Relaxed surfaces of Sc5GeSe5 (C2/m)

Miller indices refer to the conventional cell with roughly a = 12.2 Å, b = 5.5 Å, c = 7.7 Å, beta = 108.3°. A slab's termination, or an adsorbate's site, needn't be the most stable one. Unless it was free, the lattice is the bulk crystal's, which may come from another functional.

A (010) slab with H added as an adsorbate (Ge3HSc15Se15), relaxed in RPBE with the first 22 atoms held:
34
Lattice="7.7994 0 0 -3.8909 11.7345 0 0 0 20.4248" pbc="T T F"
Se -1.945 5.867 5.748
Se 1.891 2.034 6.129
Se 5.905 2.033 6.128
Ge 1.954 5.867 6.104
Se -1.997 9.701 6.128
Se 2.018 9.7 6.129
Sc 0.01 3.986 6.334
Sc 3.866 3.952 6.328
Sc 3.899 7.748 6.334
Sc 0.042 7.783 6.328
Sc 0 0 6.359
Ge 0 0 8.962
Se 3.9 0 8.962
Sc 1.957 1.88 8.962
Sc 5.832 1.872 8.962
Se -0.02 3.923 8.962
Se 3.92 3.897 8.962
Sc 1.954 5.867 8.962
Se -0.012 7.838 8.962
Se 3.929 7.811 8.962
Sc -1.924 9.863 8.962
Sc 1.952 9.854 8.962
Sc -0.013 3.89 11.563
Sc 3.907 3.897 11.608
Sc 3.992 7.749 11.561
Sc 0.051 7.796 11.599
Sc -3.883 11.726 11.562
Se 1.9 1.993 11.804
Se 5.89 1.981 11.811
Ge 1.986 5.788 11.833
Se -1.955 9.701 11.793
Se 2.071 9.674 11.806
Se -1.915 5.834 12.153
H 1.293 6.836 12.931

A (010) slab with H added as an adsorbate (Ge3HSc15Se15), relaxed in RPBE with the first 22 atoms held:
34
Lattice="7.7994 0 0 -3.8909 11.7345 0 0 0 20.4248" pbc="T T F"
Se -1.945 5.867 5.748
Se 1.891 2.034 6.129
Se 5.905 2.033 6.128
Ge 1.954 5.867 6.104
Se -1.997 9.701 6.128
Se 2.018 9.7 6.129
Sc 0.01 3.986 6.334
Sc 3.866 3.952 6.328
Sc 3.899 7.748 6.334
Sc 0.042 7.783 6.328
Sc 0 0 6.359
Ge 0 0 8.962
Se 3.9 0 8.962
Sc 1.957 1.88 8.962
Sc 5.832 1.872 8.962
Se -0.02 3.923 8.962
Se 3.92 3.897 8.962
Sc 1.954 5.867 8.962
Se -0.012 7.838 8.962
Se 3.929 7.811 8.962
Sc -1.924 9.863 8.962
Sc 1.952 9.854 8.962
Sc 0.005 3.99 11.602
Sc 3.875 3.957 11.605
Sc 3.904 7.744 11.602
Sc 0.034 7.778 11.605
Se 5.88 2.074 11.746
Se -1.971 9.661 11.746
Sc 0 0 11.814
Se 1.909 2.074 11.757
Ge 1.954 5.867 11.793
Se 2 9.661 11.757
Se -1.945 5.867 12.193
H 0 0 13.644

A (010) slab with OH added as an adsorbate (Ge3HOSc15Se15), relaxed in RPBE with the first 22 atoms held:
35
Lattice="7.7994 0 0 -3.8909 11.7345 0 0 0 20.4248" pbc="T T F"
Se -1.945 5.867 5.748
Se 1.891 2.034 6.129
Se 5.905 2.033 6.128
Ge 1.954 5.867 6.104
Se -1.997 9.701 6.128
Se 2.018 9.7 6.129
Sc 0.01 3.986 6.334
Sc 3.866 3.952 6.328
Sc 3.899 7.748 6.334
Sc 0.042 7.783 6.328
Sc 0 0 6.359
Ge 0 0 8.962
Se 3.9 0 8.962
Sc 1.957 1.88 8.962
Sc 5.832 1.872 8.962
Se -0.02 3.923 8.962
Se 3.92 3.897 8.962
Sc 1.954 5.867 8.962
Se -0.012 7.838 8.962
Se 3.929 7.811 8.962
Sc -1.924 9.863 8.962
Sc 1.952 9.854 8.962
Sc 0.006 3.997 11.592
Sc 3.875 3.971 11.6
Sc 3.904 7.737 11.592
Sc 0.033 7.764 11.6
Se 1.913 2.086 11.745
Se 5.876 2.087 11.735
Se -1.967 9.647 11.735
Se 1.996 9.648 11.746
Ge 1.954 5.867 11.806
Sc 0 -0.001 12
Se -1.945 5.867 12.218
O 0 0.002 13.857
H 0 0.017 14.82
